Relaxed structures: R-3m Ba2NF(10-14) on Cc Ga2Se3(010)

4 cells of Ba2NF(10-14) on 3 of Ga2Se3(010), with [1-210] along [101]; the film is strained by +1.4% and −2.3% in the plane and +0.3% along its normal. The learned potential PET-MAD placed the film on the substrate, for up to three pairs of terminations. DFT then relaxed up to 6 Å on each side of the interface, with the rest of the substrate held and the rest of the film rigid, and the same atoms of each slab alone.

The interface (64 Ba, 32 F, 48 Ga, 32 N and 72 Se atoms), relaxed in r2SCAN+rVV10:
248
Lattice="4.5158 6.3271 0 -15.4574 6.3271 0 0 0 60.48" pbc="T T F"
Se -11.115 5.337 7.928
Se -4.457 5.337 7.928
Se 2.2 5.337 7.928
Se 0.116 2.292 8.081
Se -8.683 8.619 8.081
Se -2.026 8.619 8.081
Ga -9.167 6.401 8.536
Ga -2.509 6.401 8.536
Ga 4.149 6.401 8.536
Se -3.367 2.235 9.913
Se -12.166 8.562 9.913
Se -5.508 8.562 9.913
Ga -1.055 2.98 10.017
Ga -12.035 6.078 9.997
Ga -5.377 6.078 9.997
Ga 1.281 6.078 9.997
Ga -9.855 9.307 10.017
Ga -3.197 9.307 10.017
Se -7.743 5.409 10.202
Se -1.085 5.409 10.202
Se -9.884 11.736 10.202
Ga -4.388 3.164 11.94
Ga -13.187 9.491 11.94
Ga -6.529 9.491 11.94
Se 0.042 2.112 12.03
Se -10.97 5.493 12.012
Se -4.313 5.493 12.012
Se 2.345 5.493 12.012
Se -8.757 8.439 12.03
Se -2.1 8.439 12.03
Se -3.293 2.11 13.874
Ga -1.078 3.166 13.938
Se -7.607 5.497 13.894
Se -0.95 5.497 13.894
Se -12.092 8.437 13.874
Se -5.434 8.437 13.874
Ga -9.878 9.492 13.938
Ga -3.22 9.492 13.938
Se -9.749 11.824 13.894
Se -11.105 5.426 15.756
Se -4.448 5.426 15.756
Se 2.21 5.426 15.756
Ga -8.762 6.134 15.831
Ga -2.104 6.135 15.831
Ga -10.904 12.462 15.831
Ga -4.362 2.971 15.903
Ga -13.162 9.298 15.903
Ga -6.504 9.298 15.903
Se -0.048 2.263 15.978
Se -8.847 8.59 15.978
Se -2.19 8.59 15.978
Se -3.208 2.333 17.84
Ga -12.135 6.329 17.796
Ga -5.478 6.329 17.796
Ga 1.18 6.329 17.796
Se -12.007 8.66 17.84
Se -5.35 8.66 17.84
Se -7.692 5.274 17.86
Se -1.035 5.274 17.86
Se -9.834 11.601 17.86
Se 0.121 2.333 19.726
Se -11.021 5.274 19.706
Se -4.364 5.274 19.706
Se 2.294 5.274 19.706
Se -8.678 8.66 19.726
Se -2.021 8.66 19.726
Ga -8.807 6.329 19.77
Ga -2.149 6.329 19.77
Ga 4.509 6.329 19.77
Se -3.377 2.263 21.588
Se -12.176 8.59 21.588
Se -5.518 8.59 21.588
Ga -1.033 2.971 21.663
Ga -12.091 6.135 21.735
Ga -5.433 6.134 21.735
Ga 1.224 6.134 21.735
Ga -9.833 9.298 21.663
Ga -3.175 9.298 21.663
Se -7.776 5.426 21.811
Se -1.119 5.426 21.811
Se -9.918 11.753 21.811
Ga -4.407 3.165 23.628
Ga 2.251 3.166 23.628
Ga -6.549 9.492 23.628
Se 0.036 2.11 23.692
Se -10.936 5.497 23.672
Se -4.279 5.497 23.672
Se 2.379 5.497 23.672
Se -8.763 8.437 23.692
Se -2.106 8.437 23.692
Se -5.381 8.354 25.486
Se -12.11 8.461 25.543
Ga -9.914 9.542 25.532
Se -3.319 2.116 25.591
Ga -1.103 3.159 25.64
Se -7.493 5.444 25.572
Se -9.863 11.868 25.561
Se -0.883 5.469 25.658
Ga -3.15 9.439 25.673
Se -11.083 5.388 27.006
Ga -6.576 9.29 27.335
Ga -8.739 6.118 27.408
Se -8.867 8.581 27.519
Ga -13.191 9.371 27.539
Ga -4.377 3.1 27.622
Ga -2.12 6.012 27.604
Ga -10.942 12.371 27.588
Se -0.01 2.2 27.729
Se -2.176 8.547 27.712
Se -4.436 5.459 27.836
Se 2.222 5.405 27.913
Ga -12.325 6.221 28.813
Se -11.815 8.417 29.345
Se -3.152 2.265 29.485
Se -5.699 8.936 29.502
Se -9.704 11.476 29.568
Se -1.103 5.381 29.678
Se -8.433 5.612 29.733
Ga 1.083 6.302 30.224
Ga -7.086 7.358 30.57
Ba 1.955 3.15 31.953
N 1.673 5.934 31.96
Ba -4.029 7.726 32.089
Ba -6.657 4.531 32.416
Ba 4.431 6.319 32.372
N -6.979 7.415 32.381
Ba -6.894 10.303 32.46
Ba -3.009 2.358 32.65
Ba -9.87 7.329 32.558
F -12.546 6.677 32.679
Ba -0.923 5.298 32.779
F -1.452 8.186 32.783
N -0.337 2.505 32.925
N -8.959 3.725 32.948
F -3.812 5.094 32.888
F -10.961 9.782 32.883
N -9.757 7.056 35.097
Ba -6.985 7.578 35.133
F -6.364 4.687 35.223
F -10.799 12.462 35.203
N -7.439 10.165 35.258
Ba -0.369 2.637 35.446
Ba -9.236 4.355 35.394
Ba 1.747 5.905 35.395
Ba -12.397 6.539 35.362
Ba -10.128 9.731 35.426
N -3.178 2.142 35.468
Ba -3.532 4.901 35.543
N -0.814 5.443 35.451
F -4.215 7.61 35.502
Ba -1.323 8.113 35.477
F -13.028 9.403 35.521
Ba -3.227 2.378 38.23
Ba -0.969 5.542 38.23
Ba -9.827 7.123 38.23
Ba -7.569 10.287 38.23
F -0.344 2.604 38.252
F -9.201 4.186 38.252
Ba -6.306 4.426 38.264
N -3.646 4.984 38.263
F 1.914 5.768 38.252
N -12.504 6.566 38.263
F -6.943 7.35 38.252
Ba -4.048 7.59 38.264
N -1.388 8.148 38.263
Ba -12.906 9.172 38.264
N -10.246 9.73 38.263
Ba -10.648 12.335 38.264
F -3.097 2.191 41.083
Ba -0.202 2.431 41.096
Ba -9.06 4.013 41.096
N -6.4 4.571 41.094
Ba -3.723 5.128 41.062
F -0.839 5.354 41.083
Ba 2.056 5.594 41.096
Ba -12.581 6.71 41.062
F -9.697 6.936 41.083
Ba -6.802 7.176 41.096
N -4.142 7.734 41.094
Ba -1.465 8.291 41.062
N -12.999 9.316 41.094
Ba -10.323 9.873 41.062
F -7.439 10.1 41.083
N -10.741 12.48 41.094
Ba -2.956 2.017 43.927
N -0.295 2.575 43.925
N -9.153 4.157 43.925
Ba -6.476 4.714 43.893
F -3.593 4.941 43.914
Ba -0.698 5.181 43.927
N 1.962 5.739 43.925
Ba -15.334 6.296 43.893
F -12.45 6.522 43.914
Ba -9.555 6.762 43.927
N -6.895 7.321 43.925
Ba -4.219 7.878 43.893
F -1.335 8.104 43.914
Ba -13.076 9.46 43.893
F -10.193 9.686 43.914
Ba -7.297 9.926 43.927
Ba -0.373 2.719 46.724
Ba -9.23 4.301 46.724
F -6.346 4.527 46.746
Ba 1.885 5.882 46.724
Ba -6.972 7.464 46.724
F -4.088 7.691 46.746
F -12.946 9.272 46.746
F -10.688 12.436 46.746
N -3.049 2.162 46.757
Ba -3.451 4.767 46.758
N -0.791 5.325 46.757
Ba -12.309 6.349 46.758
N -9.649 6.907 46.757
Ba -1.194 7.931 46.758
Ba -10.051 9.512 46.758
N -7.391 10.07 46.757
Ba -3.125 2.187 49.567
Ba -6.183 4.375 49.619
Ba -0.867 5.35 49.567
Ba -9.725 6.932 49.567
Ba -3.925 7.538 49.619
Ba -12.783 9.12 49.619
Ba -7.467 10.095 49.567
Ba -10.525 12.284 49.619
F -0.233 2.49 49.715
F -9.091 4.072 49.715
N -3.5 4.84 49.668
F 2.025 5.653 49.715
N -12.358 6.421 49.668
F -6.833 7.235 49.715
N -1.242 8.003 49.668
N -10.1 9.585 49.668
N -6.341 4.465 52.187
N -4.083 7.628 52.187
N -12.941 9.21 52.187
N -10.683 12.374 52.187
Ba -3.621 4.947 52.338
Ba -12.479 6.528 52.338
Ba -1.363 8.11 52.338
Ba -10.221 9.692 52.338
F -2.922 2.021 52.352
F -0.664 5.184 52.352
F -9.522 6.766 52.352
F -7.264 9.93 52.352
Ba -0.013 2.297 52.524
Ba -8.87 3.879 52.524
Ba 2.245 5.461 52.524
Ba -6.612 7.043 52.524

The strained slab of R-3m Ba2NF(10-14) alone (64 Ba, 32 F and 32 N atoms), relaxed in r2SCAN+rVV10:
128
Lattice="4.5158 6.3271 0 -15.4574 6.3271 0 0 0 33.6" pbc="T T F"
Ba -6.581 4.707 6.82
Ba -4.321 7.871 6.821
Ba -13.179 9.454 6.819
Ba -10.921 12.617 6.821
Ba -2.953 2.106 6.976
F -3.668 4.989 6.99
Ba -0.695 5.269 6.976
F -12.528 6.566 6.989
Ba -9.552 6.853 6.977
F -1.412 8.148 6.989
F -10.269 9.727 6.99
Ba -7.293 10.014 6.977
N -0.248 2.551 7.162
N -9.106 4.13 7.162
N 2.009 5.713 7.162
N -6.85 7.296 7.163
N -3.108 2.216 9.627
F -6.367 4.556 9.577
N -0.85 5.38 9.628
N -9.708 6.963 9.628
F -4.109 7.72 9.579
F -12.967 9.302 9.576
N -7.448 10.125 9.629
F -10.709 12.466 9.577
Ba -0.397 2.67 9.718
Ba -9.254 4.252 9.719
Ba -3.48 4.875 9.729
Ba 1.861 5.833 9.718
Ba -12.337 6.457 9.729
Ba -6.996 7.415 9.719
Ba -1.222 8.038 9.729
Ba -10.079 9.621 9.73
Ba -3.151 2.308 12.542
Ba -0.893 5.472 12.542
Ba -9.751 7.054 12.542
Ba -7.493 10.217 12.542
F -0.267 2.535 12.563
F -9.125 4.117 12.563
Ba -6.23 4.357 12.576
N -3.57 4.915 12.575
F 1.991 5.698 12.563
N -12.427 6.496 12.575
F -6.867 7.28 12.563
Ba -3.972 7.52 12.576
N -1.312 8.078 12.575
Ba -12.83 9.102 12.576
N -10.169 9.66 12.575
Ba -10.572 12.265 12.576
F -3.021 2.121 15.395
Ba -0.126 2.361 15.408
Ba -8.983 3.943 15.408
N -6.323 4.501 15.406
Ba -3.647 5.058 15.373
F -0.763 5.285 15.395
Ba 2.132 5.525 15.408
Ba -12.504 6.64 15.373
F -9.621 6.866 15.395
Ba -6.726 7.106 15.408
N -4.065 7.664 15.406
Ba -1.389 8.222 15.373
N -12.923 9.246 15.406
Ba -10.246 9.803 15.373
F -7.363 10.03 15.395
N -10.665 12.41 15.406
Ba -2.879 1.947 18.239
N -0.219 2.506 18.237
N -9.077 4.087 18.237
Ba -6.4 4.645 18.205
F -3.516 4.871 18.226
Ba -0.622 5.111 18.239
N 2.039 5.669 18.237
F -12.374 6.453 18.226
Ba -9.479 6.693 18.239
N -6.819 7.251 18.237
Ba -4.142 7.808 18.205
F -1.259 8.035 18.226
Ba -13 9.39 18.205
F -10.116 9.616 18.226
Ba -7.221 9.856 18.239
Ba -10.742 12.553 18.205
Ba -0.296 2.649 21.036
Ba -9.154 4.231 21.036
Ba 1.962 5.813 21.036
Ba -6.896 7.394 21.036
N -2.973 2.092 21.069
F -6.27 4.457 21.058
Ba -3.375 4.697 21.07
N -0.715 5.255 21.069
Ba -12.233 6.279 21.07
N -9.572 6.837 21.069
F -4.012 7.621 21.058
Ba -1.117 7.861 21.07
F -12.87 9.203 21.058
Ba -9.975 9.443 21.07
N -7.315 10.001 21.069
F -10.612 12.366 21.058
Ba -3.049 2.117 23.879
Ba -6.107 4.305 23.931
Ba -0.791 5.28 23.879
Ba -9.649 6.862 23.879
Ba -3.849 7.469 23.931
Ba -12.707 9.05 23.931
Ba -7.391 10.026 23.879
Ba -10.449 12.214 23.931
F -0.157 2.42 24.027
F -9.014 4.002 24.027
N -3.424 4.77 23.98
F 2.101 5.584 24.027
N -12.281 6.352 23.98
F -6.756 7.165 24.027
N -1.166 7.933 23.98
N -10.024 9.515 23.98
N -6.265 4.395 26.499
N -4.007 7.559 26.499
N -12.864 9.14 26.499
N -10.607 12.304 26.499
F -2.846 1.951 26.664
Ba -3.545 4.877 26.65
F -0.588 5.115 26.664
Ba -12.402 6.459 26.65
F -9.446 6.696 26.664
Ba -1.287 8.04 26.65
Ba -10.144 9.622 26.65
F -7.188 9.86 26.664
Ba 0.064 2.228 26.836
Ba -8.794 3.81 26.836
Ba 2.321 5.391 26.836
Ba -6.536 6.973 26.836
